Relaxed structures from a DFT study of one Ni atom on free-standing monolayer 1H-TaS2 with O in place of one S of the upper face

They can include metastable forms and reference structures, such as a clean host or a free molecule. Learned potentials proposed many of the starting structures, and made any amorphous part.

A slab (NiOS31Ta16, net moment 2 μB), relaxed in rev-vdW-DF2:
49
Lattice="13.3021 0 0 -6.6511 11.52 0 0 0 17" pbc="T T F"
S -0.006 0.009 6.73
S 3.353 0.012 6.86
S 6.646 0.008 6.902
S 9.948 0.009 6.851
S 4.987 2.875 6.914
S 8.307 2.874 6.921
S 0.002 5.736 6.908
S -3.329 5.768 6.903
S 3.32 5.763 6.902
S 6.648 5.762 6.854
S -1.664 8.629 6.901
S 1.661 8.625 6.89
S 4.992 8.631 6.867
S 8.303 8.629 6.857
S 1.658 2.867 6.986
S 11.64 2.871 6.972
Ta 1.632 0.851 8.415
Ta 11.655 0.865 8.404
Ta 8.27 6.71 8.449
Ta -3.364 9.618 8.425
Ta 3.342 9.618 8.427
Ta 6.655 9.625 8.392
Ta 4.975 0.947 8.467
Ta 8.333 0.939 8.465
Ta -0.011 3.89 8.534
Ta 3.375 3.882 8.487
Ta 6.643 3.912 8.471
Ta 9.941 3.884 8.482
Ta -1.648 6.699 8.471
Ta 1.651 6.707 8.471
Ta 5.023 6.704 8.451
Ta 0.014 9.598 8.453
O 6.639 11.482 9.452
S 6.648 -0.001 10.025
S 5.013 2.872 10.031
S 8.287 2.872 10.019
S -3.349 5.803 10.03
S 3.34 5.8 10.035
S 1.681 8.649 10.008
S -1.684 8.653 9.995
S 5.015 8.684 9.984
S 8.282 8.682 9.99
S -3.357 11.505 10.02
S 3.36 11.506 10.021
S 1.769 2.876 10.095
S 11.531 2.878 10.101
S 0.001 5.775 10.081
S 6.649 5.785 10.059
Ni -0.001 1.704 10.27

A slab (NiOS31Ta16, net moment 0.9 μB), relaxed in rev-vdW-DF2:
49
Lattice="13.3021 0 0 -6.6511 11.52 0 0 0 17" pbc="T T F"
S -6.617 11.502 6.462
S 9.917 -0.001 6.629
S -1.693 2.93 6.63
S 1.694 2.869 6.642
S 5.011 8.62 6.637
S 3.322 0.019 6.71
S 6.65 0.015 6.696
S 4.987 2.887 6.729
S 8.301 2.887 6.678
S 3.343 5.75 6.676
S -0.011 5.774 6.685
S 6.643 5.757 6.731
S 9.963 5.752 6.698
S -1.661 8.641 6.689
S 1.644 8.643 6.681
S 8.295 8.634 6.705
Ta 11.691 0.927 8.011
Ta 1.56 0.953 8.197
Ta 0.029 3.804 8.195
Ta 1.692 6.71 8.236
Ta 3.37 9.589 8.195
Ta 6.604 9.687 8.191
Ta 5.011 0.959 8.282
Ta 8.315 0.999 8.264
Ta 6.688 3.818 8.294
Ta 9.942 3.817 8.263
Ta 3.299 3.851 8.261
Ta -1.695 6.718 8.254
Ta 4.965 6.743 8.26
Ta 8.325 6.706 8.281
Ta -3.324 9.593 8.25
Ta -0.01 9.629 8.254
O 13.291 0.004 9.228
S 3.247 0.018 9.787
S 6.664 0.004 9.842
S -1.62 2.83 9.762
S 1.637 2.832 9.802
S 4.963 2.89 9.83
S 0.007 5.741 9.774
S 9.979 5.746 9.84
S 3.324 5.761 9.831
S 6.63 5.778 9.828
S -1.662 8.642 9.822
S 1.682 8.645 9.778
S 5.016 8.691 9.803
S 8.257 8.702 9.788
S 3.389 11.508 9.762
S 8.327 2.872 9.872
Ni 11.953 0.782 10.538

A slab (NiOS31Ta16, net moment 2 μB), relaxed in rev-vdW-DF2:
49
Lattice="13.3021 0 0 -6.6511 11.52 0 0 0 17" pbc="T T F"
S 6.651 11.513 6.349
S 3.341 5.756 6.547
S 3.327 0.014 6.577
S 6.652 0.008 6.598
S 9.965 0.015 6.578
S 1.713 2.857 6.552
S 4.993 2.876 6.617
S 8.308 2.88 6.609
S 11.589 2.862 6.564
S -0.008 5.796 6.565
S 6.649 5.776 6.608
S 9.961 5.76 6.552
S -1.668 8.643 6.569
S 1.657 8.649 6.581
S 5.013 8.624 6.563
S 8.284 8.629 6.576
Ta 0.013 3.826 8.01
Ta 1.549 0.901 8.078
Ta 11.746 0.894 8.074
Ta -1.709 6.708 8.135
Ta 1.71 6.695 8.128
Ta -3.351 9.586 8.122
Ta -0.022 9.592 8.143
Ta 3.362 9.584 8.116
Ta 6.638 9.713 8.095
Ta 4.976 0.948 8.165
Ta 8.315 0.966 8.164
Ta 3.314 3.891 8.152
Ta 6.656 3.869 8.179
Ta 9.975 3.891 8.154
Ta 4.958 6.724 8.155
Ta 8.344 6.717 8.159
O -6.648 11.514 9.114
S 1.665 2.811 9.673
S 11.644 2.812 9.66
S 4.976 2.881 9.716
S 8.324 2.884 9.725
S -3.321 5.768 9.749
S -0.002 5.774 9.676
S 3.32 5.769 9.744
S 6.647 5.797 9.722
S -1.687 8.643 9.698
S 1.677 8.648 9.678
S 5.034 8.682 9.69
S 8.261 8.688 9.683
S -3.404 11.516 9.677
S 0.002 11.511 9.726
S 3.393 11.518 9.67
Ni 0.001 3.82 10.651

A slab (NiOS31Ta16, net moment 2 μB), relaxed in rev-vdW-DF2:
49
Lattice="13.3021 0 0 -6.6511 11.52 0 0 0 17" pbc="T T F"
S -6.642 11.513 6.731
S 9.969 0.009 6.869
S 1.69 2.897 6.856
S 4.985 2.882 6.911
S 8.313 2.881 6.855
S 11.623 2.88 6.863
S -3.321 5.761 6.898
S -0.01 5.768 6.898
S 3.33 5.755 6.897
S 6.647 5.763 6.915
S 1.649 8.649 6.888
S 4.986 8.612 6.851
S -1.684 8.656 6.906
S -0.002 11.513 6.901
S 8.306 8.648 6.97
S -3.338 11.518 6.983
Ta 11.673 0.946 8.391
Ta 1.562 0.987 8.41
Ta 8.314 1.002 8.448
Ta 0.005 3.804 8.421
Ta 9.944 3.818 8.448
Ta 3.355 9.599 8.423
Ta 6.579 9.661 8.407
Ta 5.051 0.98 8.484
Ta 3.312 3.839 8.464
Ta 6.704 3.807 8.468
Ta -1.671 6.744 8.469
Ta 1.67 6.73 8.45
Ta 4.978 6.74 8.462
Ta 8.335 6.666 8.48
Ta -3.287 9.561 8.536
Ta -0.017 9.587 8.469
O 13.266 0.011 9.453
S 10.026 0.003 9.976
S 11.658 2.835 9.982
S 1.636 2.858 10.017
S 4.994 2.906 10.028
S -3.302 5.725 10.031
S 0.002 5.737 9.993
S 6.633 5.746 10.02
S 3.323 5.759 10.024
S 1.682 8.653 10.005
S 4.995 8.678 10.018
S 0.041 11.514 10.03
S 3.383 0.091 10.096
S 8.333 2.87 10.053
S 8.258 8.547 10.103
S -1.649 8.633 10.082
Ni -5.168 10.669 10.269

A slab (NiOS31Ta16, net moment 2 μB), relaxed in rev-vdW-DF2:
49
Lattice="13.3021 0 0 -6.6511 11.52 0 0 0 17" pbc="T T F"
S 0.176 0.092 6.702
Ni 4.964 10.577 6.732
S 9.806 0.107 6.964
S 11.619 2.91 7.001
S 5.02 8.467 6.952
S -4.969 8.607 6.995
S 1.631 8.616 7.017
S 3.358 0.037 7.093
S 6.604 0.016 7.104
S 1.708 2.892 7.092
S 4.974 2.882 7.117
S 8.28 2.916 7.136
S 3.327 5.718 7.091
S 6.652 5.73 7.131
S 0.012 5.76 7.069
S 9.956 5.756 7.066
S -1.663 8.643 7.076
Ta 11.758 1.012 8.518
Ta 3.296 9.551 8.548
Ta 6.759 9.673 8.51
Ta 1.587 0.92 8.592
Ta -0.016 3.808 8.605
Ta 10.012 3.849 8.646
Ta -1.673 6.692 8.623
Ta 1.686 6.726 8.628
Ta 8.325 6.742 8.643
Ta -3.373 9.606 8.602
Ta 0.025 9.592 8.628
Ta 4.993 0.993 8.697
Ta 8.274 0.972 8.668
Ta 3.334 3.846 8.701
Ta 6.592 3.82 8.716
Ta 4.959 6.694 8.671
O 6.592 11.487 9.467
S 5.04 8.73 10.083
S 3.422 11.508 10.069
S 1.62 2.813 10.188
S 11.65 2.817 10.179
S 8.343 2.886 10.225
S 0.003 5.748 10.173
S -3.328 5.769 10.21
S 3.314 5.778 10.249
S 6.661 5.795 10.229
S -1.681 8.645 10.162
S 1.672 8.649 10.185
S 8.264 8.684 10.178
S -3.403 11.517 10.184
S -0.004 11.495 10.233
S 4.957 2.871 10.298

A slab (NiOS31Ta16, net moment 2 μB), relaxed in rev-vdW-DF2:
49
Lattice="13.3021 0 0 -6.6511 11.52 0 0 0 17" pbc="T T F"
Ni 1.707 0.988 6.394
S 6.603 11.492 7.163
S 3.364 0.009 7.421
S 6.65 0.022 7.414
S 9.973 0.033 7.423
S 1.691 2.909 7.426
S 5.001 2.891 7.407
S 11.601 2.87 7.371
S 9.945 5.75 7.4
S -0.005 5.764 7.407
S 3.344 5.753 7.417
S 6.662 5.755 7.446
S -1.667 8.638 7.408
S 1.658 8.642 7.389
S 5.012 8.625 7.422
S 8.286 8.616 7.367
S 8.313 2.896 7.451
Ta 11.74 0.962 8.931
Ta -0.053 3.797 8.94
Ta -3.399 9.577 8.943
Ta 6.707 9.679 8.931
Ta 1.564 0.897 9.017
Ta 4.998 1.012 8.993
Ta 8.296 0.972 8.998
Ta 3.377 3.829 9
Ta 6.625 3.832 9.018
Ta 10.005 3.857 8.993
Ta -1.709 6.694 8.958
Ta 1.684 6.716 8.956
Ta 4.994 6.704 9
Ta 8.328 6.741 8.992
Ta 0.005 9.617 8.956
Ta 3.337 9.606 8.951
O 6.613 11.5 9.927
S 10.041 0.009 10.503
S 11.649 2.819 10.543
S 1.638 2.851 10.506
S 0.004 5.751 10.495
S 1.661 8.643 10.514
S -1.673 8.651 10.496
S 5.027 8.698 10.505
S -3.36 11.515 10.508
S 4.979 2.875 10.606
S 8.333 2.886 10.557
S 3.309 5.766 10.554
S 6.665 5.777 10.563
S 9.972 5.765 10.564
S 8.268 8.684 10.55
S -0.01 11.506 10.553

A slab (NiOS31Ta16, net moment 2 μB), relaxed in rev-vdW-DF2:
49
Lattice="13.3021 0 0 -6.6511 11.52 0 0 0 17" pbc="T T F"
S 13.115 0.102 6.705
Ni -4.988 10.568 6.732
S 3.475 0.105 6.966
S 1.683 2.916 7.009
S 8.288 8.463 6.955
S -1.63 8.621 7.024
S 4.964 8.604 7.005
S 6.682 0.022 7.101
S 9.939 0.035 7.11
S 5.015 2.91 7.128
S 8.321 2.879 7.137
S 11.588 2.893 7.102
S 3.34 5.749 7.064
S 6.641 5.725 7.137
S 9.969 5.72 7.099
S -0.005 5.764 7.084
S 1.654 8.644 7.075
Ta 1.549 1.015 8.52
Ta -3.292 9.564 8.547
Ta 6.547 9.662 8.513
Ta 11.723 0.918 8.601
Ta 0.016 3.806 8.61
Ta -1.685 6.726 8.632
Ta 1.701 6.709 8.63
Ta -0.012 9.607 8.633
Ta 3.358 9.591 8.612
Ta 5.026 0.979 8.669
Ta 8.295 0.975 8.709
Ta 6.683 3.816 8.724
Ta 9.964 3.847 8.708
Ta 3.306 3.853 8.651
Ta 4.963 6.737 8.651
Ta 8.327 6.691 8.671
O -6.59 11.48 9.468
S -5.037 8.73 10.082
S -3.425 11.512 10.073
S -1.626 2.816 10.192
S 1.651 2.819 10.182
S 4.952 2.88 10.241
S -0.001 5.753 10.169
S 3.318 5.762 10.227
S 6.636 5.793 10.234
S 1.666 8.647 10.178
S -1.675 8.65 10.181
S 5.034 8.686 10.183
S -0.02 11.498 10.247
S 3.399 11.517 10.186
S 8.337 2.87 10.295
S -3.319 5.785 10.25

A slab (NiOS31Ta16, net moment 0.9 μB), relaxed in rev-vdW-DF2:
49
Lattice="13.3021 0 0 -6.6511 11.52 0 0 0 17" pbc="T T F"
S 6.613 11.503 6.464
S 1.684 2.93 6.625
S 11.603 2.872 6.647
S 8.29 8.618 6.632
S -3.271 11.516 6.623
S 6.648 0.014 6.701
S 9.975 0.019 6.711
S 4.997 2.886 6.675
S 8.308 2.887 6.724
S 0.004 5.774 6.682
S 3.337 5.754 6.7
S 6.654 5.754 6.719
S 9.953 5.751 6.677
S -1.653 8.643 6.676
S 1.656 8.643 6.694
S 5.004 8.633 6.701
Ta 1.618 0.931 8.012
Ta 11.743 0.953 8.2
Ta -0.024 3.805 8.197
Ta -1.696 6.708 8.234
Ta -3.374 9.593 8.196
Ta 3.334 9.594 8.249
Ta 6.702 9.683 8.187
Ta 4.976 1 8.26
Ta 8.293 0.97 8.282
Ta 3.357 3.813 8.26
Ta 6.616 3.826 8.291
Ta 9.995 3.849 8.261
Ta 1.689 6.712 8.253
Ta 4.989 6.707 8.279
Ta 8.322 6.744 8.256
Ta -0.003 9.621 8.254
O 0.007 0.003 9.223
S 6.632 0.004 9.836
S 10.049 0.018 9.787
S 1.616 2.831 9.765
S 11.66 2.837 9.8
S 8.33 2.891 9.834
S -0.015 5.742 9.776
S 3.32 5.748 9.834
S 6.668 5.775 9.833
S 9.969 5.765 9.827
S -1.692 8.643 9.781
S 1.657 8.644 9.816
S 5.043 8.702 9.788
S 8.284 8.688 9.802
S -3.393 11.504 9.768
S 4.972 2.872 9.867
Ni 1.349 0.78 10.536
